Relaxed structures from a DFT study of the intrinsic stacking fault on (111) in a random zinc-blende Zn0.75Cd0.25Se alloy

They can include metastable forms and reference structures, such as a clean host or a free molecule. Learned potentials proposed many of the starting structures, and made any amorphous part.

The alloy (18 Cd, 72 Se and 54 Zn atoms), relaxed in r2SCAN:
144
Lattice="12.2648 -7.0811 0 0 14.1622 0 2.0441 1.1802 20.041" pbc="T T T"
Cd 8.14 -2.339 0.439
Zn 2.093 1.173 0.416
Zn 10.305 1.234 0.416
Zn 4.029 4.715 0.388
Zn 8.153 4.658 0.394
Zn 0.087 4.8 0.399
Zn 6.025 8.245 0.418
Zn 2.048 8.252 0.424
Zn 0.065 11.723 0.432
Zn 4.054 11.75 0.416
Cd 6.115 1.183 0.451
Cd 10.206 8.253 0.469
Se 8.13 4.517 2.839
Se 12.264 -2.182 2.855
Se 2.173 1.104 2.872
Se 10.256 1.178 2.895
Se 3.926 4.624 2.856
Se 12.447 4.601 2.892
Se 2.088 8.25 2.9
Se 6.081 8.411 2.873
Se 4.146 11.787 2.896
Se 8.167 -2.288 3.074
Se 6.123 1.14 3.085
Se 10.07 8.363 3.074
Zn 12.315 2.278 3.733
Cd 10.249 5.815 3.685
Zn 2.034 5.934 3.749
Cd 6.065 5.912 3.71
Zn 2.144 12.951 3.707
Cd 12.333 -4.653 3.752
Zn 6.106 -1.198 3.848
Zn 10.237 -1.134 3.77
Zn 8.21 2.248 3.767
Zn 4.088 2.343 3.803
Zn 4.054 9.475 3.761
Zn 8.058 9.536 3.815
Se 10.255 -1.257 6.248
Se 8.22 2.186 6.231
Se 12.278 2.185 6.198
Se 2.038 5.915 6.233
Se 4.019 9.46 6.247
Se 2.193 13.077 6.177
Se 6.115 -1.214 6.315
Se 4.124 2.413 6.281
Se 10.239 5.887 6.295
Se 5.986 6.005 6.341
Se 7.997 9.509 6.269
Se 12.417 -4.63 6.376
Zn 6.128 1.149 7.016
Zn 8.184 -2.341 7.071
Zn 12.319 -2.314 7.14
Zn 10.259 1.064 7.067
Zn 2.127 1.206 7.11
Cd 12.388 4.658 7.125
Zn 4.026 4.758 7.1
Zn 2.051 8.223 7.101
Zn 4.074 11.782 7.084
Cd 8.101 4.662 7.151
Zn 6.026 8.328 7.151
Cd 10.197 8.351 7.168
Se 8.347 -2.419 9.532
Se 10.356 1.089 9.533
Se 6.148 1.187 9.461
Se 3.923 11.702 9.55
Se 12.344 -2.384 9.616
Se 1.915 1.096 9.567
Se 4.057 4.876 9.561
Se 2.041 8.261 9.595
Se 6.128 8.326 9.624
Se 12.24 4.686 9.757
Se 8.161 4.913 9.768
Se 10.223 8.279 9.811
Cd 6.128 -1.274 10.381
Zn 10.326 -1.22 10.396
Zn 12.284 2.325 10.435
Zn 4.065 9.404 10.435
Zn 8.17 9.467 10.449
Zn 12.269 -4.709 10.488
Cd 4.038 2.39 10.451
Cd 8.255 2.382 10.48
Zn 10.258 5.93 10.526
Zn 2.035 5.951 10.454
Zn 6.06 5.989 10.454
Zn 2.005 12.965 10.453
Se 10.34 -1.223 12.859
Se 12.141 2.303 12.889
Se 5.961 5.829 12.912
Se 2.037 5.909 12.929
Se 4.17 9.351 12.906
Se 8.163 9.594 12.9
Se 2.074 13.117 12.904
Se 12.297 -4.697 12.973
Se 6.032 -1.257 13.013
Se 10.347 5.866 12.972
Se 4.1 2.349 13.084
Se 8.16 2.496 13.106
Zn 10.242 -3.523 13.705
Zn 12.287 0.005 13.722
Cd 8.131 7.087 13.717
Zn 4.096 0.001 13.813
Zn 2.065 3.57 13.757
Zn 10.239 3.569 13.842
Zn 4.04 7.058 13.804
Zn 12.309 7.116 13.753
Cd 2.029 10.628 13.785
Zn 6.101 10.588 13.813
Cd 8.206 -0.03 13.858
Zn 6.087 3.563 13.868
Se 10.085 -3.467 16.164
Se 12.28 0.226 16.177
Se 2.161 3.612 16.2
Se 12.272 6.964 16.209
Se 4.255 -0.12 16.257
Se 6.118 3.511 16.339
Se 10.21 3.601 16.314
Se 7.967 6.993 16.34
Se 4.039 7.09 16.29
Se 6.108 10.561 16.287
Se 2.063 10.652 16.427
Se 8.228 0.011 16.489
Cd 12.251 -2.252 17.03
Zn 8.094 -2.374 17.111
Cd 2.124 1.148 17.127
Zn 6.157 1.164 17.133
Zn 10.259 1.272 17.105
Zn 8.133 4.686 17.129
Zn 4.124 4.754 17.126
Cd 10.145 8.232 17.108
Zn 2.059 8.303 17.137
Zn 12.263 4.696 17.169
Zn 6.037 8.247 17.162
Zn 4.137 11.757 17.156
Se 10.373 1.298 19.55
Se 12.408 -2.27 19.644
Se 6.046 1.08 19.589
Se 4.084 4.695 19.603
Se 8.127 4.827 19.582
Se 12.287 4.758 19.644
Se 6.069 8.237 19.637
Se 2.08 8.298 19.61
Se 4.107 11.748 19.626
Se 8.061 11.718 19.571
Se 10.074 8.195 19.739
Se 2.156 1.086 19.757

The alloy (18 Cd, 72 Se and 54 Zn atoms), relaxed in r2SCAN:
144
Lattice="12.2648 -7.0811 0 0 14.1622 0 -2.0441 1.1802 20.0433" pbc="T T T"
Cd 8.138 -2.342 0.426
Zn 2.077 1.166 0.436
Cd 6.119 1.181 0.421
Zn 10.31 1.234 0.416
Zn 4.018 4.712 0.401
Zn 8.165 4.658 0.386
Zn 0.074 4.788 0.404
Cd 10.206 8.242 0.439
Zn 2.032 8.257 0.42
Zn 6.024 8.257 0.436
Zn 0.056 11.723 0.424
Zn 4.04 11.762 0.417
Se 8.168 4.513 2.83
Se 4.127 -2.35 2.897
Se 2.142 1.085 2.898
Se 10.264 1.186 2.896
Se 3.91 4.613 2.871
Se -0.026 4.877 2.861
Se 2.057 8.269 2.894
Se 6.092 8.435 2.895
Se 0.162 11.69 2.883
Se 10.082 -5.82 3.04
Se 8.174 -2.29 3.058
Se 6.137 1.134 3.052
Cd 6.081 5.903 3.633
Cd 10.255 5.822 3.747
Zn 2.001 5.949 3.716
Zn 4.033 9.493 3.727
Zn 8.112 -4.622 3.814
Zn 6.116 -1.199 3.824
Zn 10.223 -1.119 3.774
Zn 8.21 2.244 3.758
Zn 4.093 2.303 3.77
Cd 0.044 2.418 3.81
Zn 0.031 9.392 3.767
Zn 2.109 12.929 3.754
Se 4.111 2.208 6.235
Se 8.202 2.186 6.221
Se 6.157 5.914 6.249
Se 1.905 6.009 6.186
Se 3.933 9.51 6.196
Se 2.048 12.957 6.246
Se 8.293 -4.634 6.267
Se 6.141 -1.26 6.287
Se 10.221 -1.163 6.257
Se -0.054 9.455 6.25
Se 0.051 2.418 6.447
Se 10.377 5.988 6.367
Zn 10.258 -5.842 7.138
Zn 8.222 -2.336 7.115
Zn 2.064 1.126 7.063
Zn 6.161 1.079 7.058
Zn 10.24 1.144 7.123
Cd 4.006 4.705 7.107
Zn -0.027 4.798 7.103
Zn 1.968 8.311 7.084
Zn 0.044 11.774 7.109
Zn 4.076 11.805 7.064
Cd 8.257 4.65 7.159
Cd 6.108 8.362 7.174
Se 4.256 -2.436 9.522
Se 6.27 1.089 9.527
Se 2.078 1.156 9.502
Se 8.262 -2.392 9.599
Se 10.223 1.185 9.609
Se -0.009 4.9 9.562
Se 10.073 8.199 9.594
Se 2.052 8.315 9.576
Se -0.141 11.694 9.572
Se 4.074 4.916 9.733
Se 8.144 4.685 9.785
Se 6.137 8.279 9.808
Zn 6.239 -1.227 10.376
Zn 10.216 -1.132 10.447
Zn 8.193 2.32 10.443
Cd -0.039 2.402 10.428
Zn 10.189 5.888 10.441
Zn 0.001 9.39 10.431
Zn 4.077 9.455 10.44
Cd 2.059 12.863 10.424
Zn 8.17 -4.697 10.513
Cd 4.177 2.393 10.478
Zn 6.159 5.931 10.53
Zn 1.992 5.999 10.458
Se 6.251 -1.225 12.845
Se 10.215 -1.175 12.924
Se 8.053 2.301 12.896
Se 1.88 5.83 12.913
Se 10.253 6.035 12.899
Se 0.092 9.341 12.904
Se 4.071 9.59 12.893
Se 8.202 -4.693 12.989
Se 6.252 5.869 12.975
Se 1.951 12.9 13.045
Se 0.015 2.351 13.071
Se 4.074 2.501 13.105
Zn 6.144 -3.519 13.705
Zn 8.198 -0.001 13.715
Cd 4.042 7.091 13.731
Zn 8.221 7.113 13.749
Zn 10.247 -3.513 13.754
Zn 0.006 0.005 13.809
Cd 10.214 3.543 13.775
Zn 6.151 3.571 13.844
Zn -0.045 7.051 13.808
Zn 2.015 10.578 13.826
Cd 4.129 -0.024 13.861
Zn 1.998 3.562 13.868
Se 10.342 -3.469 16.196
Se 8.192 0.223 16.17
Se 8.182 6.963 16.206
Se 5.989 10.697 16.164
Se 2.031 3.513 16.341
Se 6.121 3.601 16.315
Se -0.046 7.085 16.296
Se 2.02 10.554 16.298
Se 0.168 14.041 16.253
Se 10.243 3.565 16.419
Se 3.876 6.995 16.351
Se 4.14 0.013 16.494
Cd 8.163 -2.255 17.018
Cd 10.302 -5.935 17.115
Zn 2.065 1.166 17.134
Zn 10.235 1.217 17.136
Zn 6.176 1.272 17.102
Zn 4.045 4.688 17.136
Zn 0.036 4.75 17.136
Cd 6.057 8.234 17.107
Zn 4.001 11.791 17.118
Zn 8.18 4.692 17.158
Zn 1.947 8.244 17.183
Zn 0.047 11.757 17.154
Se 6.292 1.295 19.545
Se 8.313 -2.277 19.631
Se 1.946 1.088 19.59
Se 10.251 1.206 19.61
Se -0.012 4.688 19.616
Se 4.036 4.835 19.59
Se 8.201 4.753 19.631
Se 3.959 11.725 19.578
Se 0.012 11.751 19.623
Se 1.976 8.239 19.66
Se 5.973 8.196 19.739
Se -1.932 15.242 19.743

The alloy (18 Cd, 72 Se and 54 Zn atoms), relaxed in r2SCAN:
144
Lattice="12.2648 -7.0811 0 0 14.1622 0 0 -2.3604 20.0475" pbc="T T T"
Cd 10.209 -5.916 0.435
Cd 8.141 -2.351 0.427
Zn 2.081 1.165 0.418
Cd 6.112 1.179 0.448
Zn 10.315 1.229 0.424
Zn 4.031 4.721 0.373
Zn 8.16 4.678 0.372
Zn 0.094 4.79 0.396
Zn 2.047 8.248 0.431
Zn 6.029 8.249 0.429
Zn 0.054 11.73 0.409
Zn 4.038 11.751 0.431
Se 3.925 4.638 2.837
Se 8.15 4.556 2.813
Se 4.119 -2.373 2.914
Se 2.145 1.092 2.878
Se 10.275 1.179 2.906
Se 0.005 4.878 2.852
Se 2.086 8.25 2.909
Se 6.1 8.409 2.888
Se 0.163 11.711 2.867
Se 10.083 -5.819 3.036
Se 8.172 -2.317 3.061
Se 6.113 1.14 3.084
Zn 10.236 -1.154 3.748
Zn 8.209 2.28 3.693
Cd 6.066 5.9 3.714
Zn 0.066 9.409 3.723
Zn 8.103 -4.654 3.831
Zn 2.111 -1.215 3.75
Zn 6.114 -1.215 3.816
Cd 0.048 2.418 3.79
Zn 4.06 2.354 3.757
Cd 10.253 5.826 3.751
Zn 2.027 5.928 3.754
Zn 4.064 9.466 3.764
Se 8.212 2.374 6.13
Se 10.241 -1.343 6.215
Se 2.084 -1.137 6.243
Se 3.929 2.473 6.217
Se 1.987 5.918 6.242
Se 0.145 9.531 6.188
Se 8.174 -4.794 6.296
Se 6.146 -1.342 6.269
Se 5.98 5.963 6.348
Se 4.079 9.418 6.251
Se 12.259 -4.699 6.422
Se 10.363 5.975 6.373
Zn 4.064 -2.403 7.025
Zn 8.207 -2.459 7.071
Cd 10.309 1.139 7.108
Zn 2.023 1.199 7.106
Cd 6.07 1.181 7.065
Zn 3.985 4.768 7.135
Zn 2.05 8.247 7.059
Zn 6.112 8.29 7.105
Zn 0.085 11.829 7.1
Zn 10.238 -5.875 7.168
Zn 0.015 4.722 7.155
Cd 8.174 4.771 7.199
Se 4.096 -2.367 9.466
Se 8.313 -2.448 9.54
Se 1.884 8.16 9.532
Se 10.289 -5.935 9.643
Se 12.263 -2.345 9.636
Se 2.04 1.325 9.566
Se 12.139 4.641 9.561
Se 4.079 4.77 9.615
Se 6.289 8.205 9.56
Se 10.188 1.154 9.741
Se 6.126 1.384 9.702
Se 8.18 4.727 9.829
Zn 8.274 -4.756 10.411
Zn 10.231 -1.203 10.445
Cd 6.204 -1.141 10.449
Zn 12.229 2.343 10.434
Zn 0.001 2.403 10.44
Zn 2.033 5.869 10.443
Zn 6.117 5.918 10.443
Cd 4.071 9.345 10.405
Cd 1.996 -1.156 10.462
Zn 4.038 2.439 10.456
Zn 8.206 2.377 10.534
Zn 10.228 5.905 10.502
Se 8.296 -4.759 12.872
Se 12.264 -4.714 12.923
Se 10.097 -1.233 12.897
Se 3.926 2.283 12.912
Se 2.137 5.811 12.912
Se 6.119 6.049 12.899
Se 0.031 9.57 12.891
Se 8.298 2.317 12.975
Se 10.252 5.92 12.983
Se 3.99 9.364 13.031
Se 2.055 -1.195 13.092
Se 6.113 -1.041 13.084
Zn 10.25 -3.534 13.721
Cd 6.088 3.546 13.724
Zn 10.265 3.566 13.747
Zn 8.196 7.1 13.705
Zn 0.021 0.031 13.756
Zn 8.188 0.02 13.847
Cd 12.256 0.005 13.786
Zn 2.002 3.514 13.802
Zn 4.064 7.046 13.824
Zn 2.046 10.617 13.816
Cd 6.163 -3.559 13.864
Zn 4.046 0.017 13.87
Se 10.239 -3.309 16.178
Se 0.119 0.077 16.197
Se 10.226 3.417 16.202
Se 8.038 7.162 16.165
Se 4.077 -0.032 16.342
Se 8.163 0.057 16.317
Se 2 3.548 16.291
Se 5.922 3.45 16.345
Se 4.067 7.021 16.296
Se 2.212 10.498 16.26
Se 0.022 7.109 16.429
Se 6.185 -3.526 16.497
Cd 10.208 -5.788 17.026
Zn 4.11 -2.378 17.142
Zn 8.219 -2.269 17.118
Zn 6.09 1.144 17.136
Zn 2.084 1.212 17.128
Cd 8.102 4.696 17.091
Zn 0.02 4.76 17.142
Zn 6.048 8.252 17.123
Cd 0.078 11.772 17.106
Zn 10.22 1.15 17.166
Zn 3.995 4.708 17.169
Zn 2.093 8.215 17.165
Se 10.368 -5.812 19.638
Se 3.996 -2.463 19.599
Se 8.332 -2.246 19.564
Se 2.045 1.147 19.605
Se 10.24 1.21 19.64
Se 6.087 1.286 19.588
Se 0.04 4.75 19.616
Se 4.028 4.703 19.644
Se 2.056 8.203 19.634
Se 6.004 8.181 19.584
Se 8.024 4.666 19.72
Se 0.112 11.706 19.733

The alloy (18 Cd, 72 Se and 54 Zn atoms), relaxed in r2SCAN:
144
Lattice="12.2648 -7.0811 0 0 14.1622 0 -2.0441 1.1802 20.0436" pbc="T T T"
Cd 8.142 -2.329 0.428
Zn 2.067 1.156 0.421
Cd 6.113 1.183 0.435
Zn 10.316 1.231 0.404
Zn 4.025 4.708 0.382
Zn 8.158 4.661 0.378
Zn 0.087 4.791 0.425
Zn 2.057 8.247 0.426
Zn 6.031 8.253 0.416
Zn 0.06 11.719 0.414
Zn 4.044 11.755 0.437
Cd 10.204 8.246 0.461
Se 8.135 4.523 2.824
Se 3.92 4.61 2.85
Se 4.127 -2.364 2.923
Se 2.114 1.074 2.88
Se 10.27 1.185 2.881
Se -0.002 4.886 2.887
Se 2.106 8.25 2.901
Se 6.104 8.428 2.87
Se 0.165 11.68 2.873
Se 8.169 -2.262 3.061
Se 6.11 1.146 3.068
Se 10.063 8.347 3.063
Zn 8.21 2.246 3.719
Cd 10.246 5.806 3.704
Zn 2.042 5.937 3.75
Cd 6.06 5.917 3.664
Zn 0.063 9.368 3.714
Zn 8.087 -4.596 3.798
Zn 6.104 -1.186 3.836
Zn 10.234 -1.117 3.773
Zn 4.047 2.31 3.752
Cd 0.035 2.417 3.808
Zn 4.075 9.477 3.762
Zn 2.105 12.927 3.752
Se 8.142 -4.524 6.247
Se 8.217 2.209 6.166
Se 3.902 2.266 6.208
Se 2.055 5.904 6.23
Se 0.151 9.328 6.172
Se 4.119 9.446 6.243
Se 2.043 12.94 6.24
Se 6.11 -1.18 6.296
Se 10.255 -1.155 6.25
Se 10.324 5.922 6.318
Se 6.002 5.99 6.287
Se -0.042 2.39 6.443
Cd 6.084 3.477 7.039
Zn 2.084 10.58 7.022
Zn 6.094 -3.503 7.12
Zn 10.181 -3.462 7.117
Zn 8.188 -0.063 7.081
Zn 0.051 0.003 7.09
Zn 4.061 -0.047 7.06
Zn 2.007 3.586 7.07
Zn 0.035 7.043 7.078
Zn 4.017 7.127 7.142
Cd 10.305 3.449 7.196
Cd 8.179 7.176 7.157
Se 4.216 -0.054 9.522
Se 2.065 3.689 9.511
Se 2.04 10.418 9.489
Se -0.091 14.095 9.535
Se 10.046 -3.427 9.586
Se 8.196 0.038 9.566
Se -0.03 7.065 9.562
Se 4.095 7.076 9.637
Se 6.115 10.608 9.595
Se 6.319 3.646 9.654
Se 10.271 3.517 9.828
Se 8.188 7.142 9.785
Zn 6.217 -1.207 10.377
Zn 10.196 -1.124 10.434
Cd -0.045 2.409 10.43
Zn 2.008 5.957 10.413
Zn 4.094 9.432 10.396
Cd 2.065 12.876 10.421
Zn 8.128 -4.669 10.508
Zn 8.208 2.342 10.482
Cd 4.155 2.411 10.474
Zn 6.156 5.948 10.47
Zn 10.208 5.908 10.489
Zn 0.044 9.357 10.464
Se 6.265 -1.214 12.852
Se 10.221 -1.164 12.919
Se 8.057 2.311 12.93
Se 1.888 5.808 12.881
Se 6.24 5.871 12.929
Se 10.249 6.035 12.944
Se 0.132 9.326 12.932
Se 4.1 9.591 12.862
Se 8.186 -4.686 12.988
Se 1.953 12.899 13.044
Se 0.005 2.346 13.075
Se 4.062 2.508 13.099
Zn 6.146 -3.504 13.717
Zn 10.238 -3.507 13.745
Zn 8.209 0.005 13.735
Cd 4.035 7.092 13.707
Zn 8.198 7.115 13.742
Zn 0.01 0.003 13.825
Cd 10.242 3.53 13.785
Zn 6.141 3.584 13.834
Zn -0.025 7.033 13.806
Zn 2.053 10.577 13.825
Cd 4.133 -0.018 13.851
Zn 1.987 3.557 13.872
Se 5.99 -3.456 16.173
Se 10.335 -3.469 16.191
Se 8.197 0.222 16.187
Se 8.169 6.96 16.197
Se 2.025 3.511 16.343
Se 6.118 3.606 16.305
Se 3.877 6.992 16.328
Se -0.042 7.077 16.293
Se 2.033 10.557 16.297
Se 0.17 14.041 16.267
Se 10.249 3.562 16.431
Se 4.14 0.02 16.487
Cd 8.166 -2.256 17.04
Cd 10.289 -5.937 17.103
Zn 2.067 1.165 17.143
Zn 10.245 1.213 17.144
Zn 6.174 1.278 17.099
Zn 0.03 4.745 17.137
Zn 4.043 4.688 17.124
Cd 6.051 8.236 17.099
Zn 4.004 11.802 17.125
Zn 8.179 4.692 17.155
Zn 1.953 8.242 17.166
Zn 0.056 11.753 17.16
Se 6.288 1.305 19.542
Se 1.948 1.08 19.6
Se -0.012 4.683 19.615
Se 4.038 4.83 19.576
Se 8.199 4.753 19.629
Se 1.989 8.233 19.641
Se -1.998 8.286 19.619
Se 0.022 11.743 19.63
Se 3.966 11.731 19.583
Se 8.322 -2.272 19.654
Se 5.982 8.197 19.729
Se -1.945 15.239 19.733

The alloy (18 Cd, 72 Se and 54 Zn atoms), relaxed in r2SCAN:
144
Lattice="12.2648 -7.0811 0 0 14.1622 0 0 -2.3604 20.0471" pbc="T T T"
Cd 10.204 -5.909 0.442
Cd 8.14 -2.327 0.438
Zn 2.069 1.161 0.412
Cd 6.111 1.182 0.431
Zn 10.312 1.231 0.409
Zn 4.028 4.714 0.372
Zn 8.162 4.664 0.371
Zn 0.088 4.793 0.413
Zn 2.06 8.245 0.43
Zn 6.033 8.255 0.422
Zn 0.058 11.719 0.413
Zn 4.043 11.755 0.444
Se 8.157 4.529 2.814
Se 3.925 4.621 2.837
Se 4.126 -2.364 2.93
Se 12.261 -2.199 2.873
Se 2.128 1.078 2.87
Se 10.263 1.183 2.887
Se 2.11 8.239 2.907
Se 6.109 8.423 2.88
Se 0.168 11.673 2.872
Se 10.072 -5.809 3.045
Se 8.167 -2.259 3.072
Se 6.108 1.148 3.064
Zn 2.099 -1.227 3.747
Zn 4.054 2.33 3.741
Zn 8.199 2.258 3.716
Cd 10.263 5.82 3.706
Cd 6.078 5.903 3.659
Zn 0.064 9.356 3.71
Zn 8.099 -4.599 3.796
Zn 6.1 -1.181 3.847
Zn 10.241 -1.121 3.776
Cd 0.048 2.414 3.791
Zn 2.034 5.92 3.75
Zn 4.076 9.476 3.768
Se 8.175 -4.526 6.245
Se 2.027 -1.196 6.233
Se 8.189 2.238 6.163
Se 3.913 2.308 6.195
Se 2.041 5.868 6.232
Se 0.155 9.315 6.168
Se 6.1 -1.164 6.31
Se 10.276 -1.159 6.254
Se 10.352 5.947 6.32
Se 6.033 5.953 6.281
Se 4.115 9.446 6.251
Se 12.247 -4.691 6.421
Zn 4.036 0 7.022
Zn 8.207 -0.046 7.034
Zn 2.07 10.608 7
Zn 6.118 -3.506 7.091
Zn 10.224 -3.472 7.123
Zn 0.053 0.035 7.148
Cd 10.305 3.459 7.142
Zn 2.011 3.56 7.132
Zn 0.052 7.039 7.112
Zn 4.023 7.089 7.056
Cd 6.073 3.471 7.161
Cd 8.191 7.172 7.155
Se 6.25 -3.603 9.549
Se 4.074 0.137 9.475
Se 8.344 0.105 9.498
Se 4.076 6.88 9.517
Se 1.923 10.562 9.456
Se 12.115 -6.985 9.613
Se 10.224 -3.495 9.599
Se 2.016 3.538 9.604
Se 0.039 7.069 9.609
Se 6.141 3.511 9.807
Se 10.226 3.576 9.766
Se 8.165 7.069 9.782
Zn 8.251 -4.722 10.449
Zn 12.239 -4.667 10.438
Zn 10.251 -1.157 10.396
Cd 6.195 -1.109 10.422
Zn 12.249 2.337 10.429
Zn 2.044 5.852 10.437
Cd 4.065 9.353 10.401
Cd 2.007 -1.163 10.458
Zn 4.024 2.382 10.453
Zn 8.223 2.354 10.483
Zn 6.116 5.892 10.474
Zn 10.205 5.922 10.541
Se 8.303 -4.74 12.909
Se 12.255 -4.71 12.924
Se 10.105 -1.21 12.861
Se 3.914 2.255 12.913
Se 8.301 2.307 12.935
Se 2.148 5.799 12.911
Se 6.126 6.048 12.929
Se 0.036 9.559 12.892
Se 10.237 5.918 13.018
Se 3.989 9.362 13.03
Se 2.051 -1.208 13.092
Se 6.11 -1.021 13.059
Zn 10.259 -3.504 13.722
Cd 6.085 3.526 13.702
Zn 10.263 3.55 13.739
Zn 8.192 7.115 13.737
Zn 0.018 0.03 13.756
Zn 8.194 0.024 13.83
Zn 2.001 3.505 13.803
Zn 4.066 7.046 13.833
Cd 0.003 7.075 13.788
Zn 2.045 10.607 13.823
Cd 6.154 -3.537 13.851
Zn 4.037 0.002 13.881
Se 10.246 -3.299 16.178
Se 0.117 0.075 16.199
Se 10.22 3.409 16.194
Se 8.04 7.165 16.193
Se 4.074 -0.038 16.348
Se 8.164 0.056 16.299
Se 5.925 3.445 16.328
Se 2.003 3.543 16.292
Se 4.069 7.021 16.303
Se 2.207 10.496 16.265
Se 0.028 7.105 16.429
Se 6.18 -3.521 16.487
Cd 10.214 -5.778 17.032
Zn 4.106 -2.383 17.146
Zn 8.216 -2.267 17.102
Zn 6.091 1.143 17.125
Zn 2.081 1.209 17.132
Cd 8.1 4.688 17.095
Zn 0.028 4.759 17.149
Zn 6.047 8.261 17.129
Cd 0.067 11.767 17.106
Zn 10.221 1.144 17.156
Zn 4.002 4.702 17.163
Zn 2.096 8.213 17.17
Se 8.331 -2.236 19.545
Se 10.363 -5.802 19.648
Se 3.99 -2.464 19.601
Se 2.035 1.147 19.61
Se 10.244 1.21 19.628
Se 6.087 1.289 19.577
Se 4.036 4.697 19.64
Se 0.046 4.751 19.623
Se 2.065 8.202 19.639
Se 6.009 8.193 19.591
Se 8.025 4.658 19.726
Se 0.1 11.699 19.735

The alloy (18 Cd, 72 Se and 54 Zn atoms), relaxed in r2SCAN:
144
Lattice="12.2648 -7.0811 0 0 14.1622 0 2.0441 1.1802 20.0427" pbc="T T T"
Cd 8.135 -2.328 0.442
Zn 2.069 1.157 0.414
Cd 6.106 1.182 0.439
Zn 10.313 1.232 0.417
Zn 4.026 4.709 0.378
Zn 8.16 4.663 0.389
Zn 0.088 4.793 0.42
Zn 2.056 8.243 0.422
Cd 10.202 8.249 0.44
Zn 6.031 8.255 0.42
Zn 0.054 11.718 0.414
Zn 4.043 11.754 0.438
Se 8.153 4.528 2.835
Se 3.93 4.614 2.846
Se 12.268 -2.199 2.88
Se 2.121 1.069 2.871
Se 10.277 1.185 2.897
Se 12.418 4.595 2.873
Se 2.109 8.236 2.896
Se 6.104 8.438 2.876
Se 4.124 11.801 2.923
Se 10.065 8.359 3.042
Se 8.166 -2.258 3.075
Se 6.103 1.148 3.073
Zn 8.206 2.244 3.72
Zn 12.347 2.284 3.721
Cd 10.255 5.834 3.723
Cd 6.073 5.924 3.656
Zn 2.091 12.92 3.741
Cd 12.309 -4.671 3.79
Zn 6.096 -1.183 3.849
Zn 10.244 -1.125 3.773
Zn 4.039 2.318 3.754
Zn 2.045 5.922 3.752
Zn 4.062 9.48 3.757
Zn 8.096 9.565 3.806
Se 10.283 -1.177 6.25
Se 8.199 2.199 6.168
Se 12.459 2.247 6.182
Se 3.876 2.279 6.21
Se 2.053 5.878 6.233
Se 4.087 9.45 6.236
Se 2.011 12.934 6.225
Se 6.089 -1.183 6.312
Se 6.014 6.005 6.279
Se 10.336 5.979 6.339
Se 8.163 9.628 6.256
Se 12.238 -4.705 6.42
Zn 8.207 -0.094 7.047
Zn 4.01 -0.044 7.024
Cd 6.063 3.489 7.017
Zn 10.219 -3.488 7.127
Zn 12.318 -0.037 7.083
Cd 10.315 3.467 7.073
Zn 1.981 3.576 7.131
Zn 4.007 7.124 7.104
Zn 2.093 10.613 7.102
Zn 6.086 10.629 7.072
Zn 12.338 7.105 7.157
Cd 8.169 7.178 7.22
Se 3.97 -0.059 9.476
Se 8.312 -0.074 9.514
Se 6.12 10.408 9.523
Se 10.202 -3.552 9.605
Se 12.287 0.038 9.564
Se 1.89 3.656 9.594
Se 6.139 3.664 9.635
Se 4.041 7.072 9.585
Se 12.285 7.124 9.63
Se 2.081 10.613 9.603
Se 10.396 3.632 9.686
Se 8.191 7.069 9.854
Cd 6.126 -1.272 10.384
Zn 10.312 -1.21 10.388
Zn 12.332 2.359 10.433
Zn 2.014 5.96 10.448
Zn 4.079 9.385 10.43
Zn 2.013 12.968 10.408
Zn 12.228 -4.699 10.455
Cd 4.018 2.376 10.48
Cd 8.249 2.375 10.508
Zn 6.06 5.948 10.479
Zn 10.301 5.938 10.489
Zn 8.187 9.459 10.456
Se 12.275 -4.702 12.95
Se 10.357 -1.209 12.86
Se 12.172 2.317 12.892
Se 5.96 5.814 12.939
Se 2.039 5.912 12.928
Se 10.359 5.868 12.943
Se 4.197 9.342 12.905
Se 8.186 9.611 12.909
Se 2.07 13.107 12.874
Se 6.037 -1.252 13.016
Se 4.086 2.336 13.11
Se 8.161 2.507 13.129
Zn 10.253 -3.503 13.722
Zn 12.3 0.02 13.727
Zn 2.045 3.567 13.744
Cd 8.141 7.09 13.695
Zn 12.313 7.113 13.739
Zn 4.085 -0.017 13.811
Zn 10.257 3.574 13.83
Zn 4.043 7.055 13.816
Cd 2.062 10.629 13.792
Zn 6.117 10.593 13.817
Cd 8.216 -0.026 13.857
Zn 6.075 3.552 13.89
Se 10.092 -3.457 16.178
Se 12.284 0.236 16.181
Se 2.153 3.618 16.191
Se 12.273 6.962 16.193
Se 4.256 -0.129 16.255
Se 10.215 3.607 16.304
Se 7.973 6.991 16.324
Se 4.042 7.088 16.3
Se 6.118 10.561 16.291
Se 6.116 3.508 16.358
Se 2.074 10.651 16.432
Se 8.231 0.015 16.491
Cd 12.256 -2.239 17.042
Zn 8.096 -2.366 17.121
Cd 2.124 1.15 17.103
Zn 6.154 1.158 17.137
Zn 10.261 1.281 17.105
Zn 8.137 4.69 17.126
Zn 4.117 4.75 17.132
Cd 10.148 8.231 17.093
Zn 2.064 8.303 17.147
Zn 12.268 4.696 17.158
Zn 6.049 8.244 17.16
Zn 4.146 11.754 17.167
Se 6.034 1.076 19.594
Se 10.373 1.306 19.55
Se 4.076 4.685 19.611
Se 8.131 4.829 19.58
Se 12.284 4.752 19.631
Se 6.079 8.234 19.637
Se 2.084 8.289 19.62
Se 4.107 11.742 19.635
Se 8.053 11.73 19.582
Se 12.404 -2.263 19.655
Se 10.067 8.195 19.726
Se 2.144 15.237 19.731
